Relaxed point defects in Hf6MnRu5 (Immm)

Each is one defect in a periodic cell, named by the atoms that it adds and removes. Nearby atoms may have rearranged, and its site needn't be the most stable one. Unless it was free, the lattice is the bulk crystal's, which may come from another functional.

One interstitial O atom (Hf12Mn2ORu10), relaxed in r2SCAN with the lattice free:
25
Lattice="4.5836 -6.4262 -0.0443 -6.8137 9.6363 -6.8108 9.1666 -0.0004 -0.0826" pbc="T T T"
Mn 0.058 3.213 -6.871
Hf 2.347 4.795 -6.857
Ru 4.64 6.413 -6.894
Hf 2.368 8.061 -6.877
Hf -2.207 4.78 -6.841
Ru 0.062 6.426 -6.847
Hf -2.23 8.039 -6.816
Mn 4.413 3.195 -6.662
Ru 6.942 0.004 -4.621
Hf 0.074 1.629 -4.611
Hf 4.633 1.604 -4.612
Hf 0.062 4.804 -4.587
Hf 4.645 4.796 -4.633
Ru -2.202 6.407 -4.574
Ru -2.232 3.197 -4.531
Ru 2.321 3.222 -4.536
Ru 0.263 0.004 -2.486
Ru 9.229 -3.207 -2.356
Ru 4.639 -3.227 -2.318
Hf 2.363 -1.614 -2.279
Hf 6.911 -1.593 -2.299
Ru 4.63 -0.008 -2.296
Hf 2.36 1.612 -2.278
Hf 6.916 1.58 -2.299
O 7.988 -0.004 -1.139
